Relaxed surfaces of RuTi2O6 (P42/mnm)

Miller indices refer to the conventional cell with roughly a = 4.6 Å, c = 9.0 Å. A slab's termination, or an adsorbate's site, needn't be the most stable one. Unless it was free, the lattice is the bulk crystal's, which may come from another functional.

A (110) slab with CO added as an adsorbate (1 C, 73 O, 12 Ru and 24 Ti atoms, net moment 2 μB), relaxed in r2SCAN+U with the first 36 atoms held:
110
Lattice="8.9696 0 0 0 13.0192 0 0 0 23.7968" pbc="T T F"
O 1.447 3.229 6.157
O 4.479 3.247 6.183
O 7.509 3.23 6.159
O 1.447 9.79 6.153
O 4.479 9.773 6.18
O 7.508 9.785 6.156
O 2.935 1.241 7.23
O 6.023 1.241 7.225
Ti 2.997 3.265 7.249
O 2.898 5.249 7.178
O 6.057 5.252 7.198
O 8.96 5.276 7.22
O 8.961 7.743 7.221
O 2.897 7.773 7.183
O 6.053 7.767 7.201
Ti 2.996 9.753 7.244
Ti 5.959 9.752 7.247
O 2.937 11.782 7.224
O 6.022 11.78 7.222
O 8.964 1.229 7.262
Ti 5.954 3.271 7.253
Ru 8.961 3.257 7.315
Ru 8.963 9.762 7.315
O 8.964 11.791 7.259
Ru 4.473 6.51 7.419
Ru 4.48 0.001 7.504
Ti 7.454 0 7.544
Ti 1.519 6.508 7.489
Ti 7.44 6.509 7.514
Ti 1.503 13.018 7.558
O 1.489 3.26 8.678
O 4.481 3.268 8.699
O 7.471 3.257 8.679
O 1.487 9.772 8.672
O 4.479 9.753 8.698
O 7.473 9.769 8.675
O 4.468 0.002 9.335
O 1.52 6.506 9.302
O 7.439 6.503 9.328
O 1.535 13.013 9.348
O 7.448 13.013 9.342
O 4.483 6.505 9.366
O 6.001 1.932 10.639
Ti 7.477 3.254 10.649
O 8.967 4.522 10.648
Ru 0.004 6.509 10.645
Ti 2.919 6.509 10.592
Ti 5.995 6.504 10.589
O 2.964 8.432 10.647
O 0 8.495 10.637
Ru 4.48 9.762 10.645
O 5.999 11.086 10.64
Ti 5.973 0.003 10.673
O 2.959 1.923 10.657
O 0.004 1.988 10.658
Ti 1.506 3.254 10.655
Ru 4.48 3.253 10.652
O 2.963 4.587 10.657
O 6.002 4.578 10.661
O 6.002 8.435 10.65
Ti 1.494 9.763 10.654
Ti 7.464 9.762 10.65
O 0.001 11.029 10.664
O 2.958 11.092 10.661
Ru 0.01 13.018 10.662
Ti 2.874 13.014 10.769
O 7.421 0.004 11.943
O 4.487 13.017 11.923
O 1.496 0.007 12.042
O 1.527 6.516 11.969
O 4.478 6.512 11.963
O 7.439 6.516 11.952
O 4.48 3.245 12.609
O 1.49 3.265 12.628
O 7.476 3.259 12.628
O 1.487 9.739 12.625
O 7.473 9.745 12.623
O 4.481 9.76 12.608
Ti 7.444 0.001 13.748
Ti 7.456 6.508 13.743
Ti 1.503 6.508 13.764
Ru 4.484 6.508 13.798
Ti 1.535 13.015 13.907
Ru 4.502 13.016 13.861
Ru 8.962 3.25 13.985
O 8.967 5.28 14.049
Ti 3.005 9.764 14.045
Ru 8.96 9.763 13.983
O 8.943 11.774 14.046
O 8.944 1.237 14.061
O 2.927 1.266 14.088
O 6.065 1.259 14.102
Ti 3.005 3.249 14.053
Ti 5.957 3.238 14.055
O 2.941 5.27 14.084
O 6.024 5.267 14.068
O 2.937 7.744 14.095
O 6.024 7.743 14.087
O 8.967 7.735 14.054
Ti 5.953 9.776 14.051
O 2.924 11.742 14.061
O 6.064 11.755 14.094
O 1.452 3.253 15.147
O 4.482 3.262 15.129
O 7.508 3.277 15.148
O 7.507 9.74 15.144
O 1.448 9.77 15.145
O 4.479 9.76 15.127
C 1.46 12.916 16.309
O 1.434 12.828 17.427

A (110) slab with CO added as an adsorbate (1 C, 73 O, 12 Ru and 24 Ti atoms), relaxed in r2SCAN+U with the first 36 atoms held:
110
Lattice="8.9696 0 0 0 13.0192 0 0 0 23.7968" pbc="T T F"
O 1.447 3.229 6.157
O 4.479 3.247 6.183
O 7.509 3.23 6.159
O 1.447 9.79 6.153
O 4.479 9.773 6.18
O 7.508 9.785 6.156
O 2.935 1.241 7.23
O 6.023 1.241 7.225
Ti 2.997 3.265 7.249
O 2.898 5.249 7.178
O 6.057 5.252 7.198
O 8.96 5.276 7.22
O 8.961 7.743 7.221
O 2.897 7.773 7.183
O 6.053 7.767 7.201
Ti 2.996 9.753 7.244
Ti 5.959 9.752 7.247
O 2.937 11.782 7.224
O 6.022 11.78 7.222
O 8.964 1.229 7.262
Ti 5.954 3.271 7.253
Ru 8.961 3.257 7.315
Ru 8.963 9.762 7.315
O 8.964 11.791 7.259
Ru 4.473 6.51 7.419
Ru 4.48 0.001 7.504
Ti 7.454 0 7.544
Ti 1.519 6.508 7.489
Ti 7.44 6.509 7.514
Ti 1.503 13.018 7.558
O 1.489 3.26 8.678
O 4.481 3.268 8.699
O 7.471 3.257 8.679
O 1.487 9.772 8.672
O 4.479 9.753 8.698
O 7.473 9.769 8.675
O 4.481 0.002 9.341
O 1.537 6.505 9.314
O 4.48 6.507 9.34
O 7.423 6.506 9.331
O 7.433 13.015 9.339
O 1.523 13.016 9.351
O 2.954 1.928 10.634
O 6.008 1.925 10.64
O 8.966 1.996 10.646
Ti 1.514 3.236 10.643
Ti 7.443 3.246 10.646
Ru 4.481 3.255 10.646
O 2.953 4.567 10.646
O 6.01 4.567 10.648
O 8.966 4.576 10.626
Ru 8.967 6.507 10.59
O 8.967 8.444 10.62
O 2.95 8.451 10.638
O 6.009 8.451 10.641
Ti 1.515 9.773 10.644
Ru 4.48 9.761 10.641
Ti 7.447 9.774 10.645
O 8.961 11.023 10.648
O 2.952 11.092 10.637
O 6.007 11.093 10.64
Ru 8.96 -0.001 10.656
Ti 3.042 6.504 10.67
Ti 5.903 6.512 10.681
Ti 2.96 13.015 10.71
Ti 6.033 13.017 10.708
O 1.509 6.514 11.895
O 4.476 6.511 11.907
O 7.455 6.514 11.893
O 4.479 13.017 11.927
O 1.526 0.006 11.974
O 7.436 0.003 11.991
O 1.486 3.245 12.609
O 4.482 3.23 12.598
O 7.478 3.245 12.61
O 1.484 9.768 12.606
O 4.482 9.784 12.596
O 7.478 9.767 12.608
Ti 1.501 6.51 13.711
Ti 7.465 6.511 13.708
Ti 1.524 -0.001 13.79
Ti 7.438 0.003 13.807
Ru 4.488 0.001 13.878
Ru 8.968 3.248 13.977
Ti 3.001 3.25 14.037
Ti 5.966 3.256 14.039
O 2.89 5.259 14.023
O 6.075 5.259 14.02
O 8.967 5.278 14.007
O 8.967 7.745 14.006
O 2.891 7.761 14.024
O 6.073 7.76 14.021
Ru 0 9.773 13.976
Ti 3.006 9.767 14.032
Ti 5.967 9.765 14.036
O 0 1.229 14.073
O 2.911 1.26 14.108
O 6.059 1.266 14.12
Ru 4.481 6.509 14.116
O 0 11.792 14.071
O 2.911 11.757 14.093
O 6.059 11.753 14.113
O 1.448 3.265 15.134
O 4.482 3.309 15.107
O 7.519 3.267 15.135
O 4.483 9.714 15.105
O 1.449 9.758 15.131
O 7.52 9.754 15.134
C 4.487 6.514 15.942
O 4.492 6.52 17.084

A (110) slab with CO added as an adsorbate (1 C, 73 O, 12 Ru and 24 Ti atoms, net moment 2 μB), relaxed in r2SCAN+U with the first 36 atoms held:
110
Lattice="8.9696 0 0 0 13.0192 0 0 0 23.7968" pbc="T T F"
O 1.447 3.229 6.157
O 4.479 3.247 6.183
O 7.509 3.23 6.159
O 1.447 9.79 6.153
O 4.479 9.773 6.18
O 7.508 9.785 6.156
O 2.935 1.241 7.23
O 6.023 1.241 7.225
Ti 2.997 3.265 7.249
O 2.898 5.249 7.178
O 6.057 5.252 7.198
O 8.96 5.276 7.22
O 8.961 7.743 7.221
O 2.897 7.773 7.183
O 6.053 7.767 7.201
Ti 2.996 9.753 7.244
Ti 5.959 9.752 7.247
O 2.937 11.782 7.224
O 6.022 11.78 7.222
O 8.964 1.229 7.262
Ti 5.954 3.271 7.253
Ru 8.961 3.257 7.315
Ru 8.963 9.762 7.315
O 8.964 11.791 7.259
Ru 4.473 6.51 7.419
Ru 4.48 0.001 7.504
Ti 7.454 0 7.544
Ti 1.519 6.508 7.489
Ti 7.44 6.509 7.514
Ti 1.503 13.018 7.558
O 1.489 3.26 8.678
O 4.481 3.268 8.699
O 7.471 3.257 8.679
O 1.487 9.772 8.672
O 4.479 9.753 8.698
O 7.473 9.769 8.675
O 4.483 0.004 9.336
O 1.516 6.507 9.303
O 7.441 6.506 9.328
O 1.541 13.017 9.345
O 7.42 13.015 9.337
O 4.482 6.508 9.367
Ru 8.964 0 10.631
O 2.956 1.936 10.646
O 6.006 1.934 10.648
Ti 1.494 3.246 10.641
Ru 4.481 3.258 10.649
Ti 7.465 3.257 10.641
Ru 0.004 6.511 10.649
Ti 2.916 6.505 10.589
Ti 5.996 6.513 10.585
O 2.961 8.432 10.648
O 0.001 8.496 10.643
Ti 1.498 9.77 10.642
Ru 4.48 9.761 10.643
Ti 7.467 9.768 10.643
O 2.957 11.085 10.645
O 6.005 11.083 10.646
Ti 5.978 0.001 10.745
O 8.968 1.989 10.653
O 8.966 4.524 10.65
O 2.962 4.588 10.654
O 6.003 4.585 10.662
O 6.002 8.435 10.654
O 8.964 11.031 10.654
Ti 3.005 0 10.752
O 4.485 -0.001 11.921
O 1.514 0.002 11.961
O 7.45 0.001 11.968
O 1.527 6.515 11.974
O 4.479 6.514 11.965
O 7.439 6.516 11.956
O 1.493 3.264 12.629
O 4.48 3.257 12.608
O 7.473 3.26 12.629
O 1.493 9.757 12.625
O 4.481 9.761 12.608
O 7.47 9.754 12.625
Ti 7.454 6.511 13.743
Ti 1.499 -0.001 13.768
Ti 7.465 0.001 13.775
Ti 1.509 6.511 13.764
Ru 4.482 6.512 13.798
Ti 3.006 3.25 14.042
Ti 5.964 3.251 14.042
Ru 8.968 3.265 13.983
O 8.966 5.287 14.047
O 8.967 7.736 14.046
Ti 3.006 9.771 14.038
Ti 5.96 9.772 14.039
Ru 8.967 9.755 13.983
O 8.968 1.24 14.056
O 2.894 1.253 14.069
O 6.069 1.253 14.071
O 2.946 5.268 14.087
O 6.021 5.266 14.074
O 2.942 7.754 14.091
O 6.022 7.751 14.089
O 2.894 11.767 14.07
O 6.071 11.766 14.075
O 8.967 11.783 14.057
Ru 4.482 0.001 14.155
O 4.484 3.225 15.117
O 1.453 3.28 15.141
O 7.513 3.278 15.141
O 1.451 9.743 15.138
O 7.512 9.741 15.139
O 4.482 9.796 15.116
C 4.48 0.011 15.981
O 4.481 0.023 17.122

A (110) slab (72 O, 12 Ru and 24 Ti atoms), relaxed in r2SCAN+U with the first 36 atoms held:
108
Lattice="8.9696 0 0 0 13.0192 0 0 0 23.7968" pbc="T T F"
O 1.447 3.229 6.157
O 4.479 3.247 6.183
O 7.509 3.23 6.159
O 1.447 9.79 6.153
O 4.479 9.773 6.18
O 7.508 9.785 6.156
O 2.935 1.241 7.23
O 6.023 1.241 7.225
Ti 2.997 3.265 7.249
O 2.898 5.249 7.178
O 6.057 5.252 7.198
O 8.96 5.276 7.22
O 8.961 7.743 7.221
O 2.897 7.773 7.183
O 6.053 7.767 7.201
Ti 2.996 9.753 7.244
Ti 5.959 9.752 7.247
O 2.937 11.782 7.224
O 6.022 11.78 7.222
O 8.964 1.229 7.262
Ti 5.954 3.271 7.253
Ru 8.961 3.257 7.315
Ru 8.963 9.762 7.315
O 8.964 11.791 7.259
Ru 4.473 6.51 7.419
Ru 4.48 0.001 7.504
Ti 7.454 0 7.544
Ti 1.519 6.508 7.489
Ti 7.44 6.509 7.514
Ti 1.503 13.018 7.558
O 1.489 3.26 8.678
O 4.481 3.268 8.699
O 7.471 3.257 8.679
O 1.487 9.772 8.672
O 4.479 9.753 8.698
O 7.473 9.769 8.675
O 4.481 0.002 9.34
O 1.529 6.505 9.317
O 4.483 6.507 9.346
O 7.434 6.505 9.335
O 1.526 13.016 9.349
O 7.43 13.015 9.339
O 2.955 1.931 10.637
O 6.008 1.928 10.643
O 8.967 1.997 10.644
O 2.959 4.576 10.646
O 6.006 4.574 10.648
O 8.968 4.58 10.632
Ti 2.998 6.505 10.628
Ti 5.937 6.512 10.64
Ru 8.968 6.508 10.615
O 2.956 8.442 10.638
O 6.005 8.443 10.64
O 8.968 8.441 10.625
Ru 4.48 9.758 10.645
O 8.961 11.022 10.647
O 2.953 11.088 10.64
O 6.006 11.089 10.643
Ru 8.96 0 10.652
Ti 1.515 3.232 10.654
Ti 7.443 3.241 10.655
Ru 4.481 3.258 10.651
Ti 1.515 9.779 10.655
Ti 7.446 9.779 10.656
Ti 2.961 13.016 10.713
Ti 6.029 13.018 10.711
O 1.522 6.514 11.911
O 4.48 6.511 11.922
O 7.445 6.515 11.905
O 4.479 13.017 11.923
O 1.526 0.007 11.968
O 7.435 0.003 11.984
O 1.483 3.25 12.608
O 4.482 3.242 12.601
O 7.482 3.25 12.608
O 1.482 9.761 12.605
O 4.481 9.767 12.599
O 7.479 9.759 12.606
Ti 1.524 6.509 13.734
Ti 7.444 6.512 13.728
Ti 7.439 0.002 13.805
Ti 1.519 13.018 13.788
Ru 4.476 6.509 13.862
Ru 4.488 13.018 13.88
Ru 8.967 3.26 13.981
O 8.967 5.281 14.025
O 8.966 7.738 14.027
Ti 3.005 9.76 14.048
Ru 8.968 9.761 13.981
O 8.968 1.233 14.068
O 2.907 1.256 14.1
O 6.062 1.263 14.111
Ti 3.003 3.254 14.053
Ti 5.961 3.264 14.053
O 2.895 5.248 14.066
O 6.065 5.253 14.055
O 2.893 7.769 14.074
O 6.064 7.763 14.066
Ti 5.961 9.756 14.05
O 2.906 11.759 14.085
O 6.063 11.754 14.104
O 8.968 11.788 14.066
O 1.447 3.262 15.139
O 4.482 3.273 15.12
O 7.518 3.267 15.138
O 4.481 9.75 15.117
O 1.446 9.76 15.136
O 7.518 9.753 15.137

A (110) slab with H2O added as an adsorbate (2 H, 73 O, 12 Ru and 24 Ti atoms, net moment 2 μB), relaxed in r2SCAN+U with the first 36 atoms held:
111
Lattice="8.9696 0 0 0 13.0192 0 0 0 23.7968" pbc="T T F"
O 1.447 3.229 6.157
O 4.479 3.247 6.183
O 7.509 3.23 6.159
O 1.447 9.79 6.153
O 4.479 9.773 6.18
O 7.508 9.785 6.156
O 2.935 1.241 7.23
O 6.023 1.241 7.225
Ti 2.997 3.265 7.249
O 2.898 5.249 7.178
O 6.057 5.252 7.198
O 8.96 5.276 7.22
O 8.961 7.743 7.221
O 2.897 7.773 7.183
O 6.053 7.767 7.201
Ti 2.996 9.753 7.244
Ti 5.959 9.752 7.247
O 2.937 11.782 7.224
O 6.022 11.78 7.222
O 8.964 1.229 7.262
Ti 5.954 3.271 7.253
Ru 8.961 3.257 7.315
Ru 8.963 9.762 7.315
O 8.964 11.791 7.259
Ru 4.473 6.51 7.419
Ru 4.48 0.001 7.504
Ti 7.454 0 7.544
Ti 1.519 6.508 7.489
Ti 7.44 6.509 7.514
Ti 1.503 13.018 7.558
O 1.489 3.26 8.678
O 4.481 3.268 8.699
O 7.471 3.257 8.679
O 1.487 9.772 8.672
O 4.479 9.753 8.698
O 7.473 9.769 8.675
O 1.517 6.499 9.304
O 7.44 6.497 9.329
O 1.54 13.003 9.347
O 4.478 13.01 9.338
O 7.427 13.006 9.336
O 4.481 6.498 9.366
O 2.961 1.925 10.636
O 6.004 1.926 10.631
O 8.969 1.984 10.641
Ti 7.463 3.25 10.649
Ru 0.003 6.504 10.65
Ti 2.917 6.494 10.592
Ti 5.996 6.503 10.589
O 2.958 8.425 10.64
O 6.002 8.429 10.644
O 8.967 8.491 10.634
Ru 4.478 9.75 10.643
Ti 1.497 9.759 10.644
Ti 7.468 9.758 10.644
Ru 8.965 13.016 10.636
Ti 1.492 3.242 10.65
Ru 4.482 3.248 10.652
O 8.967 4.517 10.66
O 2.963 4.579 10.664
O 6.003 4.576 10.669
O 8.963 11.025 10.667
O 2.959 11.081 10.665
O 5.999 11.079 10.66
Ti 2.971 13.017 10.736
Ti 5.994 13.014 10.717
O 4.49 0.02 11.934
O 1.513 0.023 11.965
O 7.44 0.023 11.959
O 1.527 6.518 11.973
O 4.478 6.51 11.963
O 7.435 6.515 11.957
O 1.497 3.228 12.629
O 4.487 3.214 12.613
O 7.474 3.226 12.629
O 1.482 9.712 12.627
O 4.479 9.716 12.613
O 7.467 9.723 12.629
Ti 7.451 6.493 13.748
Ti 7.445 0.002 13.768
Ti 1.506 6.492 13.767
Ru 4.483 6.484 13.798
Ti 1.52 12.999 13.779
Ru 4.475 12.965 13.948
Ru 8.968 3.235 13.987
O 8.967 5.265 14.035
Ti 2.991 9.75 14.027
Ru 8.962 9.746 13.992
Ti 5.963 9.757 14.029
O 2.857 11.699 13.991
O 6.085 11.719 14.025
O 2.909 1.22 14.122
O 8.966 1.217 14.077
Ti 3.007 3.209 14.056
Ti 5.959 3.204 14.055
O 2.941 5.244 14.069
O 6.025 5.243 14.067
O 2.947 7.727 14.118
O 6.014 7.729 14.115
O 8.963 7.716 14.063
O 8.962 11.765 14.063
O 6.081 1.231 14.163
O 4.483 3.234 15.131
O 1.454 3.26 15.146
O 7.518 3.269 15.149
O 1.45 9.725 15.146
O 7.502 9.731 15.147
O 4.476 9.86 15.147
H 4.421 11.512 15.939
O 4.401 12.504 15.998
H 5.194 12.77 16.479

A (110) slab with H2O added as an adsorbate (2 H, 73 O, 12 Ru and 24 Ti atoms, net moment 2 μB), relaxed in r2SCAN+U with the first 36 atoms held:
111
Lattice="8.9696 0 0 0 13.0192 0 0 0 23.7968" pbc="T T F"
O 1.447 3.229 6.157
O 4.479 3.247 6.183
O 7.509 3.23 6.159
O 1.447 9.79 6.153
O 4.479 9.773 6.18
O 7.508 9.785 6.156
O 2.935 1.241 7.23
O 6.023 1.241 7.225
Ti 2.997 3.265 7.249
O 2.898 5.249 7.178
O 6.057 5.252 7.198
O 8.96 5.276 7.22
O 8.961 7.743 7.221
O 2.897 7.773 7.183
O 6.053 7.767 7.201
Ti 2.996 9.753 7.244
Ti 5.959 9.752 7.247
O 2.937 11.782 7.224
O 6.022 11.78 7.222
O 8.964 1.229 7.262
Ti 5.954 3.271 7.253
Ru 8.961 3.257 7.315
Ru 8.963 9.762 7.315
O 8.964 11.791 7.259
Ru 4.473 6.51 7.419
Ru 4.48 0.001 7.504
Ti 7.454 0 7.544
Ti 1.519 6.508 7.489
Ti 7.44 6.509 7.514
Ti 1.503 13.018 7.558
O 1.489 3.26 8.678
O 4.481 3.268 8.699
O 7.471 3.257 8.679
O 1.487 9.772 8.672
O 4.479 9.753 8.698
O 7.473 9.769 8.675
O 1.544 6.495 9.299
O 7.418 6.494 9.323
O 4.481 13.012 9.34
O 7.439 13.006 9.34
O 4.477 6.492 9.358
O 1.519 13.006 9.351
O 2.957 1.917 10.631
O 6.002 1.914 10.636
O 8.966 1.979 10.646
Ti 1.493 3.244 10.639
Ru 4.481 3.238 10.649
Ti 7.465 3.254 10.638
Ru 0.004 6.507 10.613
Ti 2.947 6.501 10.619
Ti 5.956 6.506 10.614
O 2.961 8.435 10.64
O 6.001 8.438 10.639
O 0.001 8.494 10.621
Ti 7.467 9.749 10.647
Ti 1.496 9.757 10.648
Ru 4.48 9.758 10.644
O 8.966 4.514 10.657
O 2.96 4.569 10.678
O 6.003 4.565 10.68
O 8.961 11.027 10.671
O 2.96 11.087 10.651
O 6 11.088 10.654
Ti 2.961 13.009 10.712
Ti 6.037 13.009 10.712
Ru 8.96 13.012 10.662
O 1.513 6.535 11.94
O 7.445 6.538 11.914
O 4.478 13.013 11.938
O 1.524 0.007 11.984
O 7.439 0.005 12.004
O 4.483 6.534 11.961
O 1.487 3.202 12.633
O 4.482 3.173 12.612
O 7.477 3.203 12.632
O 1.489 9.739 12.623
O 4.486 9.748 12.611
O 7.468 9.728 12.626
Ti 1.509 6.501 13.732
Ti 7.47 6.5 13.699
Ti 1.523 12.998 13.797
Ti 7.435 13.004 13.816
O 2.901 5.213 13.938
O 6.065 5.22 13.94
Ru 4.477 6.453 13.865
Ru 4.489 12.99 13.885
Ti 2.984 3.213 14.031
Ti 5.967 3.225 14.027
Ru 8.962 3.232 13.989
O 8.963 5.259 14.015
O 8.966 7.723 14.036
Ti 3.011 9.743 14.047
Ru 8.969 9.748 13.985
O 2.92 1.234 14.149
O 8.967 1.213 14.106
O 2.929 7.719 14.077
O 6.033 7.698 14.121
Ti 5.96 9.738 14.05
O 2.905 11.733 14.091
O 6.065 11.728 14.116
O 8.969 11.77 14.076
O 6.05 1.244 14.159
O 1.457 3.269 15.147
O 7.502 3.275 15.148
O 4.48 3.39 15.141
O 1.453 9.726 15.142
O 4.482 9.722 15.127
O 7.515 9.72 15.146
H 4.469 5.014 15.894
O 4.408 6.009 15.941
H 5.175 6.332 16.429

A (110) slab with H2O added as an adsorbate (2 H, 73 O, 12 Ru and 24 Ti atoms), relaxed in r2SCAN+U with the first 36 atoms held:
111
Lattice="8.9696 0 0 0 13.0192 0 0 0 23.7968" pbc="T T F"
O 1.447 3.229 6.157
O 4.479 3.247 6.183
O 7.509 3.23 6.159
O 1.447 9.79 6.153
O 4.479 9.773 6.18
O 7.508 9.785 6.156
O 2.935 1.241 7.23
O 6.023 1.241 7.225
Ti 2.997 3.265 7.249
O 2.898 5.249 7.178
O 6.057 5.252 7.198
O 8.96 5.276 7.22
O 8.961 7.743 7.221
O 2.897 7.773 7.183
O 6.053 7.767 7.201
Ti 2.996 9.753 7.244
Ti 5.959 9.752 7.247
O 2.937 11.782 7.224
O 6.022 11.78 7.222
O 8.964 1.229 7.262
Ti 5.954 3.271 7.253
Ru 8.961 3.257 7.315
Ru 8.963 9.762 7.315
O 8.964 11.791 7.259
Ru 4.473 6.51 7.419
Ru 4.48 0.001 7.504
Ti 7.454 0 7.544
Ti 1.519 6.508 7.489
Ti 7.44 6.509 7.514
Ti 1.503 13.018 7.558
O 1.489 3.26 8.678
O 4.481 3.268 8.699
O 7.471 3.257 8.679
O 1.487 9.772 8.672
O 4.479 9.753 8.698
O 7.473 9.769 8.675
O 1.541 0.003 9.348
O 4.482 0.011 9.34
O 7.42 0.002 9.338
O 1.532 6.495 9.299
O 7.433 6.495 9.325
O 4.48 6.492 9.352
Ti 1.495 3.249 10.595
Ru 4.48 3.256 10.639
Ti 7.467 3.26 10.597
Ru 0.005 6.507 10.631
Ti 2.943 6.517 10.631
Ti 5.942 6.517 10.627
O 2.955 8.44 10.637
O 6.008 8.443 10.639
O 0.002 8.496 10.636
Ti 1.489 9.764 10.646
Ru 4.48 9.76 10.642
Ti 7.467 9.756 10.644
O 8.963 11.034 10.648
O 2.963 11.094 10.65
Ru 8.963 13.018 10.638
O 2.955 1.935 10.656
O 6.005 1.935 10.659
O 8.967 1.99 10.654
O 8.967 4.512 10.663
O 2.948 4.566 10.661
O 6.015 4.559 10.662
O 5.997 11.093 10.652
Ti 2.981 13.007 10.744
Ti 6 13.01 10.735
O 4.483 0.008 11.95
O 4.483 6.505 11.925
O 7.432 6.506 11.937
O 1.509 0.012 11.968
O 7.453 0.011 11.974
O 1.53 6.509 11.967
O 4.477 3.269 12.64
O 4.477 9.739 12.603
O 1.488 9.757 12.618
O 7.474 9.756 12.617
O 1.498 3.24 12.654
O 7.464 3.24 12.654
Ti 7.433 6.514 13.731
Ti 1.527 6.51 13.766
Ti 1.509 13.013 13.779
Ti 7.449 13.015 13.786
Ti 2.915 3.264 13.924
Ti 6.05 3.272 13.927
Ru 4.474 6.494 13.854
Ru 4.481 0.003 14.037
Ru 8.966 3.26 14.047
O 8.962 7.731 14.038
Ti 3.002 9.747 14.037
Ti 5.959 9.743 14.033
Ru 8.965 9.753 13.98
O 2.901 11.76 14.028
O 6.059 11.758 14.032
O 8.965 1.235 14.089
O 2.901 1.272 14.052
O 6.059 1.274 14.051
O 2.912 5.215 14.087
O 6.043 5.221 14.072
O 8.963 5.271 14.063
O 2.907 7.762 14.119
O 6.049 7.759 14.094
O 8.966 11.788 14.055
O 1.447 9.766 15.137
O 4.481 9.819 15.121
O 7.51 9.763 15.136
O 4.482 3.19 15.218
O 1.46 3.253 15.177
O 7.5 3.254 15.177
H 4.483 2.465 15.855
O 4.478 13.008 15.912
H 4.493 12.088 16.222
